Relaxed crystal structures

HfRh (Pm-3m), relaxed in PBEsol:
{"group": "Pm-3m", "cell": {"a": 3.232}, "sites": [["Hf", "1a", 0, 0, 0], ["Rh", "1b", 0.5, 0.5, 0.5]]}
